Relaxed crystal structures

Na2Te2O5 (C2/c), relaxed in HSE06:
{"group": "C2/c", "cell": {"a": 23.622, "b": 4.933, "c": 9.942, "beta": 103.21}, "sites": [["Na", "8f", 0.0515, 0.0129, 0.4138], ["Na", "8f", 0.172, 0.0108, 0.7054], ["Te", "8f", 0.059, 0.4894, 0.1818], ["Te", "8f", 0.1892, 0.4063, 0.4524], ["O", "8f", 0.0444, 0.4768, 0.8593], ["O", "8f", 0.0517, 0.1195, 0.1561], ["O", "8f", 0.1444, 0.4876, 0.2546], ["O", "8f", 0.1477, 0.1006, 0.4674], ["O", "8f", 0.2455, 0.2465, 0.3682]]}

Ba2In2O5 (Pbam), relaxed in HSE06:
{"group": "Pbam", "cell": {"a": 6.081, "b": 11.998, "c": 4.025}, "sites": [["Ba", "4g", 0.2357, 0.1265, 0], ["In", "4h", 0.2429, 0.8695, 0.5], ["O", "2b", 0, 0, 0.5], ["O", "4g", 0.1836, 0.4079, 0], ["O", "4h", 0.0295, 0.7345, 0.5]]}

Rb2Ge2O5 (C2/c), relaxed in HSE06:
{"group": "C2/c", "cell": {"a": 13.251, "b": 13.356, "c": 8.001, "beta": 106.76}, "sites": [["Rb", "8f", 0.1443, 0.0585, 0.186], ["Rb", "8f", 0.1597, 0.3648, 0.3527], ["Ge", "8f", 0.0606, 0.2093, 0.6149], ["Ge", "8f", 0.1057, 0.3734, 0.8943], ["O", "4e", 0, 0.5579, 0.25], ["O", "4e", 0, 0.8611, 0.25], ["O", "8f", 0.0427, 0.2895, 0.0092], ["O", "8f", 0.114, 0.137, 0.4908], ["O", "8f", 0.1524, 0.2939, 0.7513], ["O", "8f", 0.1998, 0.4457, 0.0246]]}

Rb2Ge2O5 (C2/c), relaxed in HSE06:
{"group": "C2/c", "cell": {"a": 10.662, "b": 8.846, "c": 14.913, "beta": 88.57}, "sites": [["Rb", "8f", 0.089, 0.6071, 0.3957], ["Rb", "8f", 0.154, 0.1144, 0.434], ["Ge", "8f", 0.8896, 0.292, 0.3212], ["Ge", "8f", 0.8528, 0.9221, 0.2828], ["O", "4e", 0, 0.3906, 0.25], ["O", "4e", 0, 0.8403, 0.25], ["O", "8f", 0.8639, 0.1192, 0.2652], ["O", "8f", 0.7401, 0.3789, 0.3117], ["O", "8f", -0.0647, 0.2958, 0.4288], ["O", "8f", 0.7993, 0.8686, 0.3852]]}
